Relaxed structures from a DFT study of a free-standing 1.58 nm diameter [2-1-10] nanowire of MoP (P-6m2); 44 atoms per repeat

They can include metastable forms, forms that only their symmetry keeps from distorting, and reference structures, such as a clean host or a free molecule. Many lattices were held, and may come from another functional.

A wire (22 Mo and 22 P atoms), relaxed in PBEsol:
44
Lattice="3.2359 0 0 0 26.7 0 0 -13.35 23.1229" pbc="T F F"
Mo 0 5.868 5.822
Mo 0 9.105 5.803
Mo 0 2.585 5.938
P 1.618 4.238 6.403
P 1.618 7.505 6.389
P 1.618 10.772 6.488
P 1.618 0.897 6.622
Mo 1.618 2.723 8.342
Mo 1.618 5.902 8.275
Mo 1.618 9.065 8.29
Mo 1.618 12.187 8.465
Mo 1.618 -0.373 8.701
P 0 4.345 9.219
P 0 7.49 9.22
P 0 13.771 9.23
P 0 1.135 9.273
P 0 10.632 9.277
Mo 0 -0.284 11.142
Mo 0 2.783 11.083
Mo 0 5.916 11.1
Mo 0 9.061 11.106
Mo 0 12.265 11.126
P 1.618 1.197 11.96
P 1.618 4.332 12.004
P 1.618 7.483 12.005
P 1.618 10.633 12.012
P 1.618 13.869 12.056
Mo 1.618 -0.333 13.621
Mo 1.618 2.727 13.818
Mo 1.618 5.9 13.846
Mo 1.618 9.036 13.86
Mo 1.618 12.218 13.86
P 0 4.307 14.71
P 0 10.594 14.733
P 0 0.974 14.795
P 0 7.459 14.794
P 0 13.767 14.853
Mo 0 2.744 16.401
Mo 0 12.09 16.47
Mo 0 5.858 16.569
Mo 0 9.012 16.593
P 1.618 4.121 17.372
P 1.618 10.684 17.471
P 1.618 7.438 17.585

A wire (22 Mo and 22 P atoms), relaxed in r2SCAN:
44
Lattice="3.2359 0 0 0 26.7 0 0 -13.35 23.1229" pbc="T F F"
Mo 0 9.111 5.731
Mo 0 5.858 5.767
Mo 0 2.563 5.868
P 1.618 7.506 6.333
P 1.618 4.218 6.351
P 1.618 10.779 6.424
P 1.618 0.874 6.565
Mo 1.618 5.898 8.237
Mo 1.618 9.075 8.246
Mo 1.618 2.702 8.303
Mo 1.618 12.204 8.413
Mo 1.618 -0.401 8.653
P 0 4.331 9.201
P 0 7.496 9.198
P 0 13.791 9.178
P 0 1.1 9.258
P 0 10.649 9.25
Mo 0 -0.314 11.131
Mo 0 2.764 11.082
Mo 0 5.918 11.092
Mo 0 9.08 11.097
Mo 0 12.301 11.11
P 1.618 1.162 11.981
P 1.618 4.328 12.012
P 1.618 7.492 12.017
P 1.618 10.656 12.023
P 1.618 13.896 12.057
Mo 1.618 -0.369 13.649
Mo 1.618 2.719 13.836
Mo 1.618 5.901 13.876
Mo 1.618 9.056 13.89
Mo 1.618 12.265 13.887
P 0 0.949 14.828
P 0 4.298 14.752
P 0 7.464 14.838
P 0 10.624 14.776
P 0 13.804 14.924
Mo 0 2.726 16.446
Mo 0 12.115 16.527
Mo 0 5.85 16.619
Mo 0 9.022 16.645
P 1.618 4.085 17.443
P 1.618 10.713 17.544
P 1.618 7.442 17.647

A wire (22 Mo and 22 P atoms, net moment 1.1 μB), relaxed in r2SCAN:
44
Lattice="3.2359 0 0 0 26.7 0 0 -13.35 23.1229" pbc="T F F"
Mo 0 5.859 5.739
Mo 0 9.139 5.74
Mo 0 2.533 5.885
P 1.618 4.215 6.333
P 1.618 7.511 6.313
P 1.618 10.808 6.422
P 1.618 0.837 6.57
Mo 1.618 5.897 8.226
Mo 1.618 9.086 8.239
Mo 1.618 2.684 8.299
Mo 1.618 12.218 8.419
Mo 1.618 -0.417 8.675
P 0 4.333 9.191
P 0 7.497 9.187
P 0 13.792 9.194
P 0 1.09 9.265
P 0 10.653 9.251
Mo 0 -0.316 11.149
Mo 0 2.768 11.078
Mo 0 5.92 11.08
Mo 0 9.08 11.092
Mo 0 12.302 11.118
P 1.618 1.168 11.981
P 1.618 4.335 12.006
P 1.618 7.495 12.012
P 1.618 10.654 12.025
P 1.618 13.896 12.069
Mo 1.618 -0.365 13.651
Mo 1.618 2.723 13.833
Mo 1.618 5.903 13.875
Mo 1.618 9.056 13.891
Mo 1.618 12.261 13.893
P 0 4.301 14.749
P 0 0.953 14.826
P 0 7.463 14.839
P 0 10.62 14.78
P 0 13.801 14.926
Mo 0 2.728 16.443
Mo 0 12.114 16.532
Mo 0 5.85 16.618
Mo 0 9.02 16.649
P 1.618 4.084 17.444
P 1.618 10.712 17.548
P 1.618 7.44 17.648
